Relaxed structures: Pm-3m SrHg(111) on P-3m1 CaMg2As2(0001)

4 cells of SrHg(111) on 7 of CaMg2As2(0001), with [1-10] along [5-4-10]; the film is strained by +2.7% and +2.7% in the plane and −1.1% along its normal. The learned potential PET-MAD placed the film on the substrate, for up to three pairs of terminations. DFT then relaxed up to 6 Å on each side of the interface, with the rest of the substrate held and the rest of the film rigid, and the same atoms of each slab alone.

The interface (42 As, 21 Ca, 24 Hg, 42 Mg and 24 Sr atoms), relaxed in r2SCAN+rVV10:
153
Lattice="-2.1677 11.2638 0 -8.6709 -7.5092 0 0 0 46.08" pbc="T T F"
Mg -8.674 -2.499 6.539
Mg -4.338 -2.499 6.539
Mg -6.506 1.256 6.539
Mg -2.171 1.256 6.539
Mg -8.674 5.011 6.539
Mg -4.338 5.011 6.539
Mg -2.171 8.765 6.539
As -8.673 -5.003 7.158
As -6.505 -1.248 7.158
As -2.17 -1.248 7.158
As -8.673 2.506 7.158
As -4.337 2.506 7.158
As -6.505 6.261 7.158
As -2.17 6.261 7.158
Ca -8.667 -7.505 8.992
Ca -6.5 -3.75 8.992
Ca -8.667 0.004 8.992
Ca -4.332 0.004 8.992
Ca -6.5 3.759 8.992
Ca -2.164 3.759 8.992
Ca -4.332 7.513 8.992
As -8.671 -2.504 10.74
As -4.335 -2.504 10.74
As -6.503 1.251 10.74
As -2.167 1.251 10.74
As -8.671 5.006 10.74
As -4.335 5.006 10.74
As -2.167 8.76 10.74
Mg -8.671 -5.006 11.559
Mg -6.503 -1.251 11.559
Mg -2.168 -1.251 11.559
Mg -8.671 2.503 11.559
Mg -4.335 2.503 11.559
Mg -6.503 6.258 11.559
Mg -2.168 6.258 11.559
Mg -8.671 -2.503 13.461
Mg -4.335 -2.503 13.461
Mg -6.503 1.252 13.461
Mg -2.168 1.252 13.461
Mg -8.671 5.006 13.461
Mg -4.335 5.006 13.461
Mg -2.168 8.761 13.461
As -8.671 -5.006 14.279
As -6.503 -1.251 14.279
As -2.168 -1.251 14.279
As -8.671 2.503 14.279
As -4.335 2.503 14.279
As -6.503 6.258 14.279
As -2.168 6.258 14.279
Ca -6.503 -3.755 16.059
Ca -8.671 0 16.059
Ca -4.335 0 16.059
Ca 0 0 16.059
Ca -6.503 3.755 16.059
Ca -2.168 3.755 16.059
Ca -4.335 7.509 16.059
As -8.671 -2.503 17.839
As -4.335 -2.503 17.839
As -6.503 1.252 17.839
As -2.168 1.252 17.839
As -8.671 5.006 17.839
As -4.335 5.006 17.839
As -2.168 8.761 17.839
Mg -8.671 -5.006 18.658
Mg -6.503 -1.251 18.658
Mg -2.168 -1.251 18.658
Mg -8.671 2.503 18.658
Mg -4.335 2.503 18.658
Mg -6.503 6.258 18.658
Mg -2.168 6.258 18.658
Mg -8.671 -2.503 20.56
Mg -4.335 -2.503 20.56
Mg -6.503 1.252 20.56
Mg -2.168 1.252 20.56
Mg -8.671 5.006 20.56
Mg -4.335 5.006 20.56
Mg -2.168 8.761 20.56
As -8.684 -5.004 21.375
As -6.513 -1.252 21.38
As -2.162 -1.26 21.378
As -8.666 2.489 21.375
As -4.331 2.512 21.38
As -6.494 6.267 21.376
As -2.167 6.257 21.4
Ca -6.547 -3.747 23.088
Ca -4.333 0 23.102
Ca -10.826 3.707 23.092
Ca -6.472 3.785 23.092
Ca -8.703 -0.028 23.204
Ca -2.174 3.797 23.198
Ca -4.292 7.495 23.202
As -8.671 5 24.692
As -4.275 -2.426 24.869
As -6.463 1.167 24.883
As -2.255 1.259 24.874
As -8.719 -2.636 25.115
As -4.43 5.11 25.11
As -2.029 8.773 25.117
Mg -6.504 -1.386 25.631
Mg -2.046 -1.193 25.649
Mg -4.43 2.568 25.63
Mg -8.694 -5.255 25.696
Mg -8.445 2.602 25.707
Mg -6.707 6.408 25.688
Mg -2.174 6.24 26.119
Hg -8.7 5.045 27.642
Hg -7.566 0.226 27.666
Hg -2.491 2.67 27.677
Hg -5.113 8.333 27.658
Sr -4.341 -0.005 28.211
Sr -8.357 -3.162 28.3
Sr -10.419 1.803 28.31
Sr -5.102 5.041 28.297
Hg -5.268 -3.588 29.399
Hg -0.976 0.786 29.432
Hg -2.222 6.197 29.425
Hg -6.837 2.477 29.451
Sr -7.609 -0.57 30.745
Sr -3.228 3.044 30.74
Sr -8.731 4.942 30.722
Sr -4.447 8.683 30.74
Hg -8.687 -3.708 31.71
Hg -4.371 0.007 31.734
Hg -9.818 1.829 31.693
Hg -5.42 5.591 31.676
Sr -5.467 -3.193 32.853
Sr -1.131 0.562 32.853
Sr -6.551 2.439 32.853
Sr -2.215 6.193 32.853
Hg -7.634 -0.69 33.981
Hg -3.299 3.065 33.981
Hg -8.718 4.942 33.981
Hg -4.383 8.697 33.981
Sr -8.718 -3.822 35.11
Sr -4.383 -0.068 35.11
Sr -9.802 1.81 35.11
Sr -5.467 5.564 35.11
Hg -5.468 -3.194 36.246
Hg -1.132 0.56 36.246
Hg -6.551 2.438 36.246
Hg -2.216 6.192 36.246
Sr -7.632 -0.694 37.319
Sr -3.296 3.061 37.319
Sr -8.716 4.938 37.319
Sr -4.38 8.693 37.319
Hg -8.717 -3.823 38.506
Hg -4.381 -0.069 38.506
Hg -9.801 1.808 38.506
Hg -5.465 5.563 38.506
Sr -5.464 -3.199 39.564
Sr -1.128 0.556 39.564
Sr -6.548 2.433 39.564
Sr -2.212 6.188 39.564

The strained slab of Pm-3m SrHg(111) alone (24 Hg and 24 Sr atoms), relaxed in r2SCAN+rVV10:
48
Lattice="-2.1677 11.2638 0 -8.6709 -7.5092 0 0 0 25.6" pbc="T T F"
Hg -7.592 -0.595 6.936
Hg -3.257 3.16 6.936
Hg -8.676 5.037 6.936
Hg -4.341 8.792 6.936
Sr -8.69 -3.762 7.605
Sr -4.354 -0.007 7.605
Sr -9.773 1.87 7.605
Sr -5.438 5.625 7.605
Hg -5.466 -3.217 8.651
Hg -1.13 0.537 8.651
Hg -6.55 2.415 8.651
Hg -2.214 6.169 8.651
Sr -7.615 -0.66 10.01
Sr -3.28 3.095 10.01
Sr -8.699 4.972 10.01
Sr -4.363 8.727 10.01
Hg -8.686 -3.751 10.991
Hg -4.35 0.003 10.991
Hg -9.77 1.881 10.991
Hg -5.434 5.635 10.991
Sr -5.453 -3.181 12.126
Sr -1.117 0.574 12.126
Sr -6.537 2.451 12.126
Sr -2.201 6.206 12.126
Hg -7.62 -0.677 13.254
Hg -3.285 3.077 13.254
Hg -8.704 4.954 13.254
Hg -4.369 8.709 13.254
Sr -8.704 -3.81 14.384
Sr -4.369 -0.055 14.384
Sr -9.788 1.822 14.384
Sr -5.453 5.577 14.384
Hg -5.454 -3.182 15.519
Hg -1.118 0.573 15.519
Hg -6.537 2.45 15.519
Hg -2.202 6.205 15.519
Sr -7.618 -0.681 16.593
Sr -3.282 3.073 16.593
Sr -8.702 4.951 16.593
Sr -4.366 8.705 16.593
Hg -8.703 -3.811 17.78
Hg -4.367 -0.056 17.78
Hg -9.787 1.821 17.78
Hg -5.451 5.576 17.78
Sr -5.45 -3.186 18.838
Sr -1.114 0.568 18.838
Sr -6.534 2.446 18.838
Sr -2.198 6.2 18.838

The interface (42 As, 21 Ca, 24 Hg, 42 Mg and 24 Sr atoms), relaxed in r2SCAN+rVV10:
153
Lattice="-2.1677 11.2638 0 -8.6709 -7.5092 0 0 0 48" pbc="T T F"
Mg -8.674 -2.499 7.422
Mg -4.338 -2.499 7.422
Mg -6.506 1.256 7.422
Mg -2.171 1.256 7.422
Mg -8.674 5.011 7.422
Mg -4.338 5.011 7.422
Mg -2.171 8.765 7.422
As -8.673 -5.003 8.041
As -6.505 -1.248 8.041
As -2.17 -1.248 8.041
As -8.673 2.506 8.041
As -4.337 2.506 8.041
As -6.505 6.261 8.041
As -2.17 6.261 8.041
Ca -8.667 -7.505 9.875
Ca -6.5 -3.75 9.875
Ca -8.667 0.004 9.875
Ca -4.332 0.004 9.875
Ca -6.5 3.759 9.875
Ca -2.164 3.759 9.875
Ca -4.332 7.513 9.875
As -8.671 -2.504 11.623
As -4.335 -2.504 11.623
As -6.503 1.251 11.623
As -2.167 1.251 11.623
As -8.671 5.006 11.623
As -4.335 5.006 11.623
As -2.167 8.76 11.623
Mg -8.671 -5.006 12.441
Mg -6.503 -1.251 12.441
Mg -2.168 -1.251 12.441
Mg -8.671 2.503 12.441
Mg -4.335 2.503 12.441
Mg -6.503 6.258 12.441
Mg -2.168 6.258 12.441
Mg -8.671 -2.503 14.343
Mg -4.335 -2.503 14.343
Mg -6.503 1.252 14.343
Mg -2.168 1.252 14.343
Mg -8.671 5.006 14.343
Mg -4.335 5.006 14.343
Mg -2.168 8.761 14.343
As -8.671 -5.006 15.162
As -6.503 -1.251 15.162
As -2.168 -1.251 15.162
As -8.671 2.503 15.162
As -4.335 2.503 15.162
As -6.503 6.258 15.162
As -2.168 6.258 15.162
Ca -6.503 -3.755 16.942
Ca -8.671 0 16.942
Ca -4.335 0 16.942
Ca 0 0 16.942
Ca -6.503 3.755 16.942
Ca -2.168 3.755 16.942
Ca -4.335 7.509 16.942
As -8.671 -2.503 18.722
As -4.335 -2.503 18.722
As -6.503 1.252 18.722
As -2.168 1.252 18.722
As -8.671 5.006 18.722
As -4.335 5.006 18.722
As -2.168 8.761 18.722
Mg -8.671 -5.006 19.54
Mg -6.503 -1.251 19.54
Mg -2.168 -1.251 19.54
Mg -8.671 2.503 19.54
Mg -4.335 2.503 19.54
Mg -6.503 6.258 19.54
Mg -2.168 6.258 19.54
Mg -8.671 -2.503 21.442
Mg -4.335 -2.503 21.442
Mg -6.503 1.252 21.442
Mg -2.168 1.252 21.442
Mg -8.671 5.006 21.442
Mg -4.335 5.006 21.442
Mg -2.168 8.761 21.442
As -2.176 -1.267 22.24
As -8.663 2.476 22.247
As -4.368 2.494 22.244
As -6.482 6.254 22.244
As -8.66 -4.983 22.336
As -6.503 -1.228 22.278
As -2.173 6.266 22.261
Ca -6.18 -3.604 23.983
Ca -4.312 0.017 24.039
Ca -2.491 3.891 24.016
Ca -2.153 11.001 23.971
Ca -6.598 3.706 24.091
Ca -4.332 7.512 24.081
Ca -8.696 -0.036 24.161
Mg -8.656 -4.871 25.087
As -2.017 1.207 25.59
As -8.673 5.17 25.744
As -4.602 4.822 25.83
As -4.269 -2.316 25.891
As -2.117 8.633 25.876
As -8.886 -2.489 26.049
As -6.593 1.314 26.252
Mg -6.645 -1.314 26.726
Mg -8.827 2.795 26.745
Mg -1.876 -1.138 26.761
Mg -4.049 2.136 26.766
Mg -2.633 6.018 26.824
Mg -6.56 6.493 26.771
Sr -8.589 -5.44 28.224
Sr -9.291 0.176 28.555
Sr -5.824 3.886 28.605
Sr -4.245 -1.92 28.947
Hg -4.223 6.873 29.305
Hg -3.144 1.303 29.509
Hg -7.466 -2.41 29.619
Hg -8.814 3.3 29.729
Sr -2.172 4.506 30.65
Sr -6.339 0.769 30.798
Sr -3.17 10.16 30.756
Sr -7.582 6.358 30.857
Hg -8.661 -5.472 31.641
Hg -9.65 0.149 31.838
Hg -5.384 3.917 31.892
Hg -4.196 -1.703 32.042
Sr -4.255 7.006 32.932
Sr -7.592 -2.388 32.953
Sr -3.142 1.415 32.956
Sr -8.618 3.239 33.014
Hg -6.451 0.742 34.091
Hg -2.116 4.496 34.091
Hg -7.535 6.374 34.091
Hg -3.2 10.128 34.091
Sr -8.619 -5.516 35.218
Sr -4.284 -1.761 35.218
Sr -9.703 0.116 35.218
Sr -5.367 3.87 35.218
Hg -7.54 -2.387 36.363
Hg -3.205 1.368 36.363
Hg -8.624 3.245 36.363
Hg -4.288 7 36.363
Sr -6.451 0.742 37.393
Sr -2.115 4.497 37.393
Sr -7.535 6.374 37.393
Sr -3.199 10.129 37.393
Hg -8.62 -5.512 38.636
Hg -4.284 -1.758 38.636
Hg -9.704 0.12 38.636
Hg -5.368 3.874 38.636
Sr -7.533 -2.382 39.726
Sr -3.198 1.372 39.726
Sr -8.617 3.25 39.726
Sr -4.282 7.004 39.726
Hg -6.449 0.75 40.586
Hg -2.114 4.504 40.586
Hg -7.533 6.381 40.586
Hg -3.198 10.136 40.586

The strained slab of Pm-3m SrHg(111) alone (24 Hg and 24 Sr atoms), relaxed in r2SCAN+rVV10:
48
Lattice="-2.1677 11.2638 0 -8.6709 -7.5092 0 0 0 25.6" pbc="T T F"
Sr -8.633 -5.517 6.762
Sr -4.297 -1.762 6.762
Sr -9.717 0.115 6.762
Sr -5.381 3.87 6.762
Hg -7.555 -2.406 7.882
Hg -3.22 1.349 7.882
Hg -8.639 3.226 7.882
Hg -4.304 6.981 7.882
Sr -6.463 0.748 9.034
Sr -2.127 4.503 9.034
Sr -7.547 6.38 9.034
Sr -3.211 10.135 9.034
Hg -8.626 -5.493 10.063
Hg -4.29 -1.738 10.063
Hg -9.71 0.139 10.063
Hg -5.374 3.894 10.063
Sr -7.547 -2.378 11.236
Sr -3.212 1.376 11.236
Sr -8.631 3.254 11.236
Sr -4.295 7.008 11.236
Hg -6.465 0.746 12.341
Hg -2.13 4.501 12.341
Hg -7.549 6.378 12.341
Hg -3.214 10.133 12.341
Sr -8.633 -5.511 13.469
Sr -4.298 -1.757 13.469
Sr -9.717 0.121 13.469
Sr -5.382 3.875 13.469
Hg -7.554 -2.382 14.614
Hg -3.219 1.372 14.614
Hg -8.638 3.25 14.614
Hg -4.303 7.004 14.614
Sr -6.465 0.747 15.643
Sr -2.13 4.501 15.643
Sr -7.549 6.379 15.643
Sr -3.214 10.133 15.643
Hg -8.634 -5.508 16.887
Hg -4.299 -1.753 16.887
Hg -9.718 0.124 16.887
Hg -5.383 3.879 16.887
Sr -7.547 -2.377 17.977
Sr -3.212 1.377 17.977
Sr -8.631 3.254 17.977
Sr -4.296 7.009 17.977
Hg -6.464 0.754 18.836
Hg -2.128 4.509 18.836
Hg -7.547 6.386 18.836
Hg -3.212 10.141 18.836
